Relaxed structures from a DFT study of O on F's site in CaF2 (Fm-3m)

They can include metastable forms and reference structures, such as a clean host or a free molecule. Learned potentials proposed many of the starting structures, and made any amorphous part.

A periodic cell (Ca40F79O, charge +1), relaxed in HSE06:
120
Lattice="-5.4676 8.2014 8.2014 -8.2014 8.2014 -5.4676 -8.2014 -5.4676 8.2014" pbc="T T T"
Ca -8.196 8.188 -5.451
F -6.841 6.837 -4.096
Ca -8.22 5.482 -2.721
F -6.841 4.107 -1.366
F -4.103 4.102 -1.366
F -9.761 6.844 -1.36
F -6.907 6.842 -1.361
F -9.574 9.576 -1.375
Ca -2.757 2.739 0.012
Ca -8.196 2.752 -0.015
Ca -5.486 5.464 0.001
Ca -8.233 8.207 0.004
Ca -10.895 10.99 0.011
Ca -10.943 5.425 0.054
F -6.841 1.372 1.373
F -4.125 1.354 1.388
F -1.378 1.379 1.363
F -12.326 4.123 1.352
F -9.579 4.099 1.377
F -6.842 4.1 1.374
F -4.116 4.082 1.373
F -9.574 6.828 1.373
F -6.847 6.842 1.364
F -12.303 6.895 1.435
F -9.538 9.58 1.377
F -12.29 12.344 1.377
F -12.224 9.67 1.467
Ca -2.742 0.056 2.69
Ca -10.958 2.747 2.737
Ca -5.468 2.738 2.746
Ca -13.669 5.482 2.736
Ca -8.201 5.459 2.738
Ca -10.895 8.215 2.786
Ca -13.64 11.001 2.798
F -15.035 6.841 4.038
F -5.688 -1.363 4.1
O -4.22 -1.353 4.112
F -6.855 1.212 4.149
F -12.305 1.37 4.1
F -9.59 1.368 4.07
F -6.833 4.04 4.105
F -15.043 4.11 4.098
F -12.317 4.109 4.081
F -9.572 4.096 4.096
F -4.097 4.146 4.103
F -12.298 6.838 4.144
F -9.561 6.829 4.108
F -6.831 6.808 4.097
F -15.019 9.565 4.114
F -12.29 9.581 4.14
F -9.55 9.579 4.118
F -15.008 12.322 4.118
F -12.247 12.328 4.125
F -15.04 15.052 4.108
F -4.101 1.438 4.16
Ca -10.92 -0.004 5.462
Ca -13.688 2.736 5.462
Ca -8.208 2.734 5.463
Ca -16.403 5.474 5.458
Ca -10.94 5.457 5.471
Ca -5.454 5.479 5.468
Ca -13.655 8.204 5.477
Ca -8.213 8.179 5.478
Ca -16.37 10.896 5.461
Ca -10.916 10.938 5.485
Ca -5.377 0.227 5.693
F -6.855 -1.317 6.678
F -6.841 -4.093 6.838
F -9.59 -1.396 6.834
F -12.323 1.345 6.811
F -9.556 1.335 6.801
F -15.048 4.1 6.84
F -12.309 4.089 6.808
F -9.568 4.08 6.805
F -6.818 4.116 6.829
F -17.763 6.843 6.827
F -15.032 6.833 6.806
F -9.571 6.821 6.828
F -6.823 6.836 6.832
F -17.773 9.563 6.819
F -15.025 9.567 6.834
F -17.767 12.261 6.781
F -15.04 12.311 6.849
F -6.821 1.443 6.909
F -12.302 6.826 6.907
F -12.293 9.566 6.855
F -9.571 9.556 6.857
Ca -10.937 2.67 8.135
Ca -8.208 -0.003 8.2
Ca -13.688 5.456 8.189
Ca -8.168 5.462 8.161
Ca -16.415 8.214 8.177
Ca -10.936 8.191 8.211
Ca -19.138 10.947 8.189
F -9.568 1.339 9.546
F -12.29 4.026 9.491
F -9.498 4.003 9.469
F -9.565 6.783 9.525
F -15.047 6.858 9.545
F -15.055 9.597 9.539
F -9.572 -1.369 9.562
F -12.309 1.342 9.554
F -15.021 4.109 9.575
F -17.751 6.854 9.577
F -20.494 9.591 9.564
F -17.773 9.592 9.554
F -12.321 6.786 9.724
Ca -10.85 5.246 10.712
Ca -13.731 8.29 10.841
Ca -10.94 0.005 10.922
Ca -13.688 2.724 10.921
Ca -16.368 5.463 10.928
Ca -19.117 8.221 10.936
F -12.302 1.441 12.292
F -15.047 4.079 12.324
F -12.321 4.259 12.252
F -17.653 6.833 12.299
F -14.742 6.825 12.291
Ca -13.731 5.375 13.756
F -15.055 4.073 15.063

A periodic cell (Ca40F79O, net moment 1 μB), relaxed in HSE06:
120
Lattice="-5.4676 8.2014 8.2014 -8.2014 8.2014 -5.4676 -8.2014 -5.4676 8.2014" pbc="T T T"
F -6.838 6.834 -4.099
Ca -8.227 5.471 -2.731
F -6.838 4.103 -1.368
F -4.102 4.105 -1.371
F -9.679 6.832 -1.369
F -6.883 6.834 -1.368
F -9.571 9.566 -1.379
Ca -8.201 2.73 0.003
Ca -2.733 2.744 -0.013
Ca -10.962 5.427 0.039
Ca -5.478 5.468 -0.002
Ca -8.228 8.199 -0.003
Ca -10.931 10.947 -0.001
F -6.831 1.365 1.37
F -4.111 1.381 1.352
F -1.371 1.381 1.35
F -12.313 4.086 1.381
F -9.572 4.085 1.38
F -6.841 4.102 1.366
F -4.105 4.105 1.362
F -12.303 6.835 1.427
F -9.571 6.823 1.364
F -6.841 6.835 1.362
F -12.292 9.584 1.382
F -9.569 9.567 1.365
F -12.301 12.308 1.37
Ca -8.175 -0.004 2.736
Ca -2.76 0.039 2.693
Ca -10.935 2.721 2.743
Ca -5.471 2.746 2.735
Ca -13.672 5.47 2.746
Ca -8.204 5.468 2.734
Ca -10.931 8.201 2.745
Ca -13.667 10.946 2.744
F -6.724 -1.365 4.102
O -4.101 -1.365 4.101
F -12.303 1.363 4.105
F -9.565 1.362 4.103
F -6.834 1.371 4.113
F -4.102 1.428 4.101
F -15.042 4.1 4.102
F -12.306 4.096 4.104
F -9.571 4.098 4.104
F -6.837 4.105 4.101
F -4.102 4.127 4.101
F -15.039 6.836 4.104
F -12.303 6.835 4.126
F -9.567 6.835 4.092
F -6.835 6.836 4.096
F -15.033 9.568 4.106
F -12.301 9.572 4.106
F -9.564 9.572 4.099
F -15.036 12.306 4.104
F -12.3 12.308 4.107
F -15.036 15.048 4.097
Ca -8.175 -2.731 5.463
Ca -10.929 -0.002 5.465
Ca -5.442 0.04 5.508
Ca -13.68 2.732 5.468
Ca -8.202 2.737 5.468
Ca -16.406 5.469 5.467
Ca -10.937 5.466 5.467
Ca -5.467 5.473 5.466
Ca -13.668 8.2 5.473
Ca -8.198 8.207 5.462
Ca -16.4 10.923 5.471
Ca -10.935 10.939 5.468
F -6.831 -4.097 6.832
F -9.564 -1.364 6.829
F -6.834 -1.354 6.838
F -12.32 1.364 6.831
F -9.573 1.365 6.832
F -15.042 4.096 6.834
F -12.305 4.096 6.83
F -9.569 4.099 6.833
F -6.831 4.107 6.834
F -17.768 6.827 6.834
F -15.036 6.831 6.836
F -12.304 6.832 6.843
F -9.567 6.836 6.808
F -6.832 6.841 6.83
F -17.768 9.542 6.836
F -15.034 9.565 6.84
F -12.302 9.57 6.835
F -9.566 9.572 6.828
F -17.769 12.242 6.834
F -15.036 12.299 6.846
F -6.835 1.383 6.85
Ca -8.201 -5.464 8.197
Ca -8.202 0.001 8.204
Ca -10.938 2.725 8.192
Ca -13.672 5.462 8.199
Ca -8.198 5.472 8.189
Ca -16.399 8.196 8.206
Ca -10.937 8.199 8.19
Ca -19.139 10.924 8.199
F -9.568 6.835 9.508
F -9.571 -1.363 9.565
F -12.305 1.363 9.563
F -9.569 1.366 9.566
F -15.041 4.096 9.563
F -12.302 4.087 9.554
F -9.557 4.087 9.554
F -17.766 6.834 9.572
F -15.03 6.83 9.572
F -12.3 6.823 9.57
F -20.503 9.569 9.57
F -17.767 9.563 9.571
F -15.029 9.559 9.575
Ca -10.937 0 10.933
Ca -13.672 2.732 10.929
Ca -10.91 5.428 10.896
Ca -16.393 5.467 10.934
Ca -19.136 8.202 10.938
F -12.304 1.376 12.299
F -15.03 4.105 12.297
F -12.3 4.103 12.289
F -17.752 6.834 12.301
F -14.99 6.834 12.301
F -15.029 4.108 15.025

A periodic cell (Ca40F79O, charge -1), relaxed in HSE06:
120
Lattice="-5.4676 8.2014 8.2014 -8.2014 8.2014 -5.4676 -8.2014 -5.4676 8.2014" pbc="T T T"
F -6.843 6.842 -4.104
Ca -8.203 5.471 -2.73
F -6.843 4.098 -1.36
F -4.105 4.078 -1.36
F -9.545 6.841 -1.361
F -6.829 6.832 -1.37
F -9.558 9.571 -1.367
Ca -8.203 2.715 0.019
Ca -2.738 2.731 0.006
Ca -10.925 5.474 0
Ca -5.451 5.461 -0.016
Ca -8.188 8.219 0.017
Ca -10.915 10.937 0.023
F -6.832 1.368 1.365
F -4.099 1.355 1.384
F -1.363 1.365 1.37
F -12.3 4.117 1.355
F -9.564 4.104 1.365
F -6.833 4.1 1.37
F -4.106 4.088 1.378
F -12.288 6.845 1.367
F -9.558 6.835 1.37
F -6.827 6.829 1.361
F -12.298 9.577 1.376
F -9.565 9.566 1.364
F -12.308 12.302 1.371
Ca -2.724 0 2.74
Ca -10.939 2.739 2.731
Ca -5.482 2.709 2.741
Ca -13.683 5.475 2.71
Ca -8.196 5.467 2.733
Ca -10.915 8.225 2.736
Ca -13.676 10.939 2.737
F -6.719 -1.371 4.096
F -4.047 -1.369 4.099
F -12.306 1.374 4.078
F -6.83 1.36 4.122
F -4.086 1.367 4.111
F -9.57 1.48 4.097
F -15.034 4.103 4.099
F -12.308 4.112 4.088
F -6.834 4.082 4.101
F -4.101 4.093 4.109
F -9.57 4.151 4.097
F -15.035 6.835 4.081
F -12.302 6.843 4.093
F -6.835 6.784 4.101
F -9.569 6.853 4.099
F -15.038 9.573 4.107
F -12.308 9.573 4.1
F -9.573 9.577 4.126
F -15.057 12.305 4.104
F -12.355 12.307 4.105
F -15.037 15.038 4.1
Ca -10.851 -0.087 5.38
Ca -5.461 -0.001 5.466
Ca -13.652 2.718 5.46
Ca -8.205 2.731 5.464
Ca -16.397 5.467 5.467
Ca -10.939 5.476 5.458
Ca -5.471 5.46 5.467
Ca -13.672 8.201 5.46
Ca -8.206 8.204 5.471
Ca -16.41 10.934 5.469
Ca -10.941 10.937 5.473
F -6.832 -4.103 6.835
F -6.83 -1.345 6.826
F -12.306 1.368 6.836
F -9.548 1.366 6.833
F -6.824 1.379 6.847
F -15.028 4.095 6.829
F -12.296 4.102 6.816
F -9.57 4.102 6.83
F -6.837 4.108 6.839
F -15.037 6.835 6.784
F -12.305 6.837 6.826
F -9.578 6.827 6.839
F -6.842 6.832 6.836
F -17.779 9.573 6.827
F -15.043 9.57 6.831
F -12.318 9.563 6.834
F -17.765 12.303 6.832
F -15.037 12.302 6.836
F -9.571 -1.371 6.947
F -17.77 6.833 6.853
F -9.59 9.554 6.856
Ca -8.204 -5.448 8.182
Ca -8.205 -0.003 8.198
Ca -10.936 2.712 8.179
Ca -13.668 5.465 8.196
Ca -8.209 5.469 8.201
Ca -16.407 8.204 8.204
Ca -10.956 8.198 8.221
Ca -19.157 10.955 8.198
F -12.29 4.078 9.546
F -15.036 6.834 9.454
F -9.57 -1.37 9.619
F -12.296 1.348 9.57
F -9.57 1.363 9.569
F -15.012 4.099 9.566
F -9.568 4.093 9.56
F -12.3 6.807 9.562
F -9.564 6.832 9.569
F -17.774 6.86 9.577
F -20.519 9.568 9.563
F -17.791 9.59 9.554
F -15.061 9.572 9.565
Ca -10.939 -0.009 10.943
Ca -13.668 2.729 10.933
Ca -10.935 5.463 10.931
Ca -19.142 8.206 10.937
Ca -16.317 5.557 11.024
Ca -13.757 8.112 11.022
F -12.305 1.359 12.305
F -15.036 3.987 12.302
F -12.3 4.095 12.275
F -17.886 6.841 12.308
O -15.036 6.835 12.303
Ca -13.756 5.554 13.58
F -15.06 4.098 15.039

A periodic cell (Ca40F79O, charge +1), relaxed in DD-r2SCAN (45.6% exact exchange):
120
Lattice="-5.4035 8.1053 8.1053 -8.1053 8.1053 -5.4035 -8.1053 -5.4035 8.1053" pbc="T T T"
Ca -8.099 8.092 -5.388
F -6.758 6.756 -4.047
Ca -8.125 5.418 -2.689
F -6.758 4.059 -1.351
F -4.048 4.055 -1.35
F -9.461 9.462 -1.36
F -9.662 6.763 -1.344
F -6.824 6.761 -1.345
Ca -8.099 2.719 -0.014
Ca -2.721 2.706 0.01
Ca -5.419 5.4 -0.001
Ca -8.136 8.109 0.003
Ca -10.765 10.857 0.013
Ca -10.821 5.361 0.054
F -1.361 1.361 1.348
F -12.182 4.069 1.341
F -6.766 6.759 1.347
F -4.077 1.342 1.366
F -6.757 1.355 1.355
F -6.76 4.049 1.359
F -4.066 4.038 1.357
F -9.466 4.051 1.36
F -9.461 6.746 1.356
F -12.149 6.81 1.402
F -9.428 9.467 1.36
F -12.08 9.556 1.45
F -12.142 12.196 1.361
Ca -2.716 0.055 2.658
Ca -10.827 2.713 2.705
Ca -5.403 2.705 2.715
Ca -13.508 5.418 2.704
Ca -8.104 5.396 2.706
Ca -10.765 8.119 2.751
Ca -13.48 10.869 2.763
F -9.466 1.351 4.024
F -9.459 4.047 4.048
F -14.865 4.062 4.048
F -12.171 4.06 4.037
F -6.75 6.736 4.05
F -14.857 6.76 4.005
F -5.731 -1.348 4.054
O -4.283 -1.344 4.058
F -6.765 1.22 4.097
F -12.154 1.353 4.054
F -4.043 1.403 4.107
F -6.751 4.006 4.057
F -4.047 4.082 4.056
F -9.447 6.748 4.061
F -12.152 6.759 4.08
F -14.84 9.452 4.063
F -12.142 9.468 4.089
F -9.431 9.468 4.068
F -14.838 12.177 4.071
F -12.112 12.185 4.078
F -14.864 14.876 4.061
Ca -10.787 -0.007 5.395
Ca -13.524 2.702 5.398
Ca -8.11 2.704 5.4
Ca -16.209 5.409 5.395
Ca -10.811 5.394 5.405
Ca -5.389 5.413 5.402
Ca -13.494 8.105 5.412
Ca -8.112 8.086 5.414
Ca -16.177 10.77 5.396
Ca -10.787 10.811 5.419
Ca -5.318 0.219 5.622
F -6.765 -1.305 6.623
F -12.177 1.327 6.73
F -9.443 1.32 6.723
F -12.163 4.04 6.731
F -9.455 4.035 6.727
F -6.734 4.064 6.749
F -17.553 6.764 6.747
F -14.855 6.753 6.735
F -17.563 9.456 6.741
F -17.551 12.125 6.706
F -6.757 -4.048 6.757
F -9.466 -1.379 6.753
F -6.747 1.426 6.828
F -14.872 4.05 6.757
F -12.156 6.745 6.809
F -9.458 6.742 6.752
F -6.74 6.755 6.752
F -9.456 9.444 6.773
F -14.846 9.455 6.754
F -12.147 9.453 6.773
F -14.864 12.168 6.769
Ca -10.808 2.639 8.042
Ca -8.11 -0.002 8.107
Ca -13.525 5.391 8.092
Ca -8.072 5.397 8.067
Ca -16.217 8.117 8.084
Ca -10.807 8.094 8.112
Ca -18.913 10.815 8.092
F -9.459 -1.354 9.449
F -12.163 1.329 9.442
F -9.455 1.325 9.438
F -12.154 3.978 9.381
F -9.388 3.955 9.357
F -9.445 6.707 9.422
F -14.861 6.777 9.439
F -17.562 9.476 9.443
F -14.875 9.484 9.429
F -14.849 4.058 9.46
F -17.536 6.772 9.466
F -20.252 9.476 9.452
F -12.169 6.708 9.586
Ca -10.727 5.189 10.591
Ca -13.558 8.189 10.718
Ca -10.811 0.003 10.796
Ca -13.525 2.69 10.793
Ca -16.173 5.401 10.804
Ca -18.892 8.122 10.81
F -12.156 1.407 12.147
F -12.168 4.184 12.11
F -14.59 6.748 12.15
F -14.861 4.036 12.179
F -17.462 6.753 12.155
Ca -13.558 5.316 13.591
F -14.875 4.027 14.887

A periodic cell (Ca40F79O, net moment 1 μB), relaxed in DD-r2SCAN (45.6% exact exchange):
120
Lattice="-5.4035 8.1053 8.1053 -8.1053 8.1053 -5.4035 -8.1053 -5.4035 8.1053" pbc="T T T"
F -6.759 6.755 -4.05
Ca -8.129 5.409 -2.696
F -6.759 4.055 -1.35
F -4.054 4.058 -1.354
F -9.55 6.753 -1.352
F -6.792 6.754 -1.351
F -9.46 9.456 -1.362
Ca -8.104 2.697 0.005
Ca -2.701 2.712 -0.012
Ca -10.827 5.363 0.04
Ca -5.412 5.405 -0.002
Ca -8.13 8.101 -0.004
Ca -10.803 10.818 0
F -4.062 1.367 1.336
F -1.352 1.366 1.335
F -4.056 4.057 1.347
F -6.762 6.754 1.347
F -9.457 9.455 1.35
F -6.751 1.348 1.355
F -12.168 4.037 1.367
F -9.458 4.036 1.366
F -6.759 4.054 1.351
F -9.46 6.743 1.351
F -12.158 6.755 1.408
F -12.148 9.473 1.368
F -12.157 12.165 1.355
Ca -8.081 -0.006 2.706
Ca -2.722 0.04 2.662
Ca -10.806 2.689 2.712
Ca -5.406 2.713 2.703
Ca -13.512 5.405 2.713
Ca -8.107 5.403 2.704
Ca -10.803 8.106 2.713
Ca -13.507 10.819 2.713
F -9.454 6.755 4.048
F -6.755 6.756 4.049
F -14.861 14.873 4.049
F -6.661 -1.349 4.054
O -4.053 -1.35 4.053
F -12.159 1.347 4.058
F -9.451 1.345 4.055
F -6.753 1.355 4.065
F -4.053 1.408 4.054
F -12.161 4.048 4.057
F -14.864 4.053 4.054
F -9.458 4.05 4.057
F -6.757 4.056 4.055
F -4.053 4.075 4.053
F -14.862 6.756 4.057
F -12.159 6.755 4.075
F -14.856 9.456 4.059
F -12.157 9.46 4.059
F -9.452 9.461 4.052
F -14.862 12.163 4.058
F -12.158 12.165 4.06
Ca -8.081 -2.698 5.398
Ca -10.802 -0.002 5.401
Ca -5.384 0.041 5.445
Ca -13.518 2.7 5.405
Ca -8.106 2.705 5.406
Ca -16.213 5.406 5.404
Ca -10.808 5.402 5.404
Ca -5.403 5.409 5.403
Ca -13.508 8.105 5.409
Ca -8.101 8.111 5.399
Ca -16.208 10.796 5.408
Ca -10.807 10.811 5.404
F -9.451 -1.348 6.749
F -9.455 6.756 6.732
F -9.454 9.46 6.749
F -6.751 -4.049 6.752
F -6.753 -1.338 6.758
F -12.171 1.347 6.751
F -9.459 1.349 6.753
F -6.756 1.367 6.771
F -14.867 4.048 6.754
F -12.161 4.048 6.751
F -9.458 4.051 6.753
F -6.751 4.058 6.755
F -17.56 6.749 6.755
F -14.86 6.751 6.756
F -12.16 6.752 6.761
F -6.752 6.761 6.751
F -17.56 9.434 6.757
F -14.857 9.453 6.761
F -12.157 9.458 6.756
F -17.561 12.102 6.755
F -14.861 12.154 6.768
Ca -8.104 -5.399 8.101
Ca -8.106 0.002 8.109
Ca -10.809 2.693 8.097
Ca -13.513 5.398 8.103
Ca -8.102 5.408 8.094
Ca -16.207 8.101 8.111
Ca -10.809 8.104 8.095
Ca -18.914 10.797 8.104
F -12.16 4.038 9.442
F -9.446 4.038 9.442
F -9.456 6.755 9.401
F -9.458 -1.347 9.454
F -12.161 1.347 9.452
F -9.458 1.349 9.455
F -14.866 4.047 9.451
F -12.156 6.742 9.456
F -17.558 6.754 9.461
F -14.853 6.751 9.46
F -14.853 9.446 9.464
F -20.263 9.457 9.458
F -17.559 9.45 9.46
Ca -10.808 0 10.806
Ca -13.513 2.7 10.802
Ca -16.203 5.403 10.806
Ca -10.787 5.364 10.768
Ca -18.913 8.106 10.811
F -12.156 4.053 12.145
F -12.16 1.358 12.155
F -14.853 4.057 12.154
F -17.549 6.754 12.158
F -14.824 6.754 12.158
F -14.853 4.06 14.85

A periodic cell (Ca40F79O, charge -1), relaxed in DD-r2SCAN (45.6% exact exchange):
120
Lattice="-5.4035 8.1053 8.1053 -8.1053 8.1053 -5.4035 -8.1053 -5.4035 8.1053" pbc="T T T"
F -6.764 6.761 -4.055
Ca -8.107 5.407 -2.698
F -6.749 6.753 -1.352
F -6.764 4.049 -1.343
F -4.058 4.031 -1.343
F -9.435 6.76 -1.345
F -9.447 9.458 -1.349
Ca -8.108 2.684 0.018
Ca -2.705 2.699 0.006
Ca -10.798 5.409 0.001
Ca -5.388 5.395 -0.014
Ca -8.092 8.121 0.017
Ca -10.788 10.809 0.022
F -12.157 4.067 1.341
F -9.453 4.057 1.349
F -6.747 6.747 1.345
F -6.756 1.348 1.354
F -4.052 1.34 1.366
F -1.347 1.348 1.356
F -6.752 4.049 1.353
F -4.058 4.041 1.363
F -12.143 6.763 1.352
F -9.447 6.756 1.353
F -12.153 9.464 1.36
F -9.45 9.457 1.352
F -12.165 12.158 1.355
Ca -2.692 0 2.708
Ca -10.811 2.707 2.7
Ca -5.417 2.679 2.71
Ca -13.522 5.411 2.68
Ca -8.1 5.403 2.701
Ca -10.788 8.127 2.705
Ca -13.515 10.81 2.705
F -6.639 -1.354 4.05
F -12.163 1.358 4.032
F -9.459 1.463 4.05
F -12.164 4.064 4.042
F -14.859 6.755 4.038
F -12.158 6.763 4.045
F -4.002 -1.353 4.051
F -6.749 1.346 4.073
F -4.038 1.351 4.062
F -6.753 4.038 4.054
F -4.053 4.044 4.062
F -14.858 4.054 4.05
F -9.458 4.099 4.05
F -6.755 6.708 4.054
F -9.457 6.768 4.051
F -14.863 9.46 4.059
F -12.165 9.459 4.053
F -9.461 9.462 4.076
F -14.879 12.161 4.057
F -12.208 12.162 4.057
F -14.861 14.861 4.052
Ca -10.731 -0.08 5.324
Ca -5.397 -0.001 5.403
Ca -13.493 2.687 5.396
Ca -8.109 2.699 5.401
Ca -16.205 5.402 5.403
Ca -10.81 5.411 5.396
Ca -5.406 5.397 5.404
Ca -13.512 8.105 5.397
Ca -8.109 8.107 5.407
Ca -16.217 10.806 5.405
Ca -10.812 10.808 5.409
F -6.749 -1.331 6.75
F -14.853 4.046 6.747
F -12.152 4.052 6.738
F -14.86 6.755 6.708
F -12.16 6.756 6.746
F -17.571 9.461 6.749
F -6.756 -4.051 6.752
F -12.159 1.348 6.752
F -9.438 1.351 6.755
F -6.744 1.362 6.766
F -9.458 4.056 6.751
F -6.757 4.058 6.759
F -9.466 6.748 6.76
F -6.76 6.75 6.757
F -17.562 6.752 6.769
F -9.476 9.442 6.775
F -14.866 9.458 6.751
F -12.172 9.451 6.756
F -17.555 12.159 6.753
F -14.861 12.156 6.757
F -9.459 -1.355 6.868
Ca -8.108 -5.386 8.088
Ca -8.109 -0.003 8.103
Ca -10.807 2.681 8.085
Ca -13.508 5.401 8.101
Ca -8.112 5.404 8.105
Ca -16.214 8.108 8.108
Ca -10.826 8.101 8.124
Ca -18.931 10.825 8.102
F -14.86 6.754 9.342
F -12.145 4.032 9.436
F -9.455 4.044 9.448
F -17.581 9.476 9.443
F -9.458 -1.354 9.504
F -12.152 1.334 9.457
F -9.458 1.347 9.46
F -14.837 4.049 9.453
F -12.155 6.73 9.451
F -17.567 6.777 9.462
F -9.45 6.752 9.458
F -20.277 9.457 9.451
F -14.882 9.461 9.453
Ca -10.81 -0.009 10.815
Ca -13.508 2.697 10.805
Ca -10.806 5.399 10.804
Ca -18.918 8.11 10.809
Ca -16.132 5.483 10.888
Ca -13.588 8.024 10.886
F -12.155 4.046 12.134
F -12.16 1.342 12.161
F -14.86 3.938 12.158
F -17.678 6.759 12.163
O -14.86 6.754 12.159
Ca -13.588 5.482 13.429
F -14.882 4.049 14.865

A periodic cell (Ca40F79O, charge +1), relaxed in r2SCAN:
120
Lattice="-5.4383 8.1575 8.1575 -8.1575 8.1575 -5.4383 -8.1575 -5.4383 8.1575" pbc="T T T"
Ca -8.152 8.144 -5.422
F -6.803 6.799 -4.073
Ca -8.18 5.451 -2.707
F -6.803 4.086 -1.36
F -4.078 4.082 -1.359
F -9.738 6.806 -1.353
F -6.877 6.805 -1.354
F -9.522 9.523 -1.369
Ca -8.152 2.737 -0.015
Ca -2.742 2.725 0.01
Ca -5.457 5.435 0
Ca -8.19 8.163 0.005
Ca -10.835 10.929 0.011
Ca -10.892 5.391 0.058
F -6.803 1.365 1.363
F -4.106 1.353 1.374
F -1.37 1.372 1.353
F -12.264 4.094 1.352
F -9.527 4.074 1.371
F -6.805 4.077 1.367
F -4.094 4.064 1.365
F -9.522 6.789 1.365
F -6.81 6.805 1.356
F -12.231 6.852 1.423
F -9.487 9.529 1.37
F -12.222 12.275 1.369
F -12.153 9.619 1.46
Ca -2.734 0.059 2.671
Ca -10.899 2.73 2.724
Ca -5.44 2.723 2.732
Ca -8.156 5.43 2.724
Ca -13.597 5.452 2.722
Ca -10.835 8.17 2.77
Ca -13.567 10.94 2.781
F -9.532 1.36 4.049
F -14.954 6.804 4.026
F -5.722 -1.359 4.082
O -4.22 -1.351 4.086
F -6.811 1.216 4.124
F -12.235 1.361 4.08
F -4.074 1.424 4.132
F -6.796 4.027 4.083
F -14.962 4.087 4.076
F -12.252 4.086 4.063
F -9.521 4.073 4.075
F -4.074 4.115 4.081
F -12.231 6.801 4.114
F -9.509 6.791 4.086
F -6.794 6.777 4.075
F -14.936 9.512 4.089
F -12.222 9.528 4.116
F -9.494 9.529 4.095
F -14.932 12.255 4.096
F -12.189 12.263 4.104
F -14.96 14.972 4.087
Ca -10.858 -0.007 5.43
Ca -13.614 2.72 5.434
Ca -8.162 2.719 5.434
Ca -16.314 5.444 5.429
Ca -10.881 5.427 5.441
Ca -5.424 5.449 5.437
Ca -8.167 8.136 5.448
Ca -13.582 8.157 5.448
Ca -16.281 10.837 5.431
Ca -10.858 10.88 5.454
Ca -5.343 0.222 5.658
F -6.812 -1.312 6.654
F -6.803 -4.074 6.802
F -9.532 -1.388 6.797
F -12.259 1.336 6.773
F -9.504 1.328 6.765
F -14.967 4.077 6.803
F -12.242 4.065 6.774
F -9.515 4.059 6.77
F -6.779 4.09 6.791
F -17.666 6.807 6.789
F -14.951 6.796 6.775
F -9.52 6.785 6.792
F -6.785 6.799 6.795
F -17.677 9.512 6.783
F -14.942 9.515 6.798
F -12.226 9.515 6.816
F -9.519 9.504 6.817
F -17.667 12.194 6.75
F -14.96 12.246 6.813
F -6.786 1.434 6.871
F -12.236 6.788 6.86
Ca -10.878 2.655 8.092
Ca -13.612 5.426 8.147
Ca -8.124 5.433 8.116
Ca -16.324 8.169 8.135
Ca -19.036 10.885 8.144
Ca -8.162 -0.003 8.156
Ca -10.879 8.146 8.164
F -12.227 4.005 9.442
F -9.444 3.979 9.416
F -9.521 -1.362 9.51
F -12.242 1.337 9.502
F -9.516 1.333 9.496
F -14.943 4.085 9.522
F -17.652 6.815 9.527
F -14.96 6.82 9.497
F -9.51 6.752 9.474
F -20.384 9.536 9.513
F -17.677 9.537 9.503
F -14.974 9.545 9.489
F -12.249 6.75 9.661
Ca -10.786 5.221 10.658
Ca -13.651 8.244 10.784
Ca -10.881 0.004 10.864
Ca -13.612 2.71 10.863
Ca -16.278 5.436 10.873
Ca -19.015 8.175 10.879
F -12.236 1.422 12.225
F -12.249 4.223 12.187
F -17.572 6.796 12.233
F -14.68 6.79 12.228
F -14.96 4.06 12.257
Ca -13.651 5.347 13.681
F -14.974 4.052 14.982
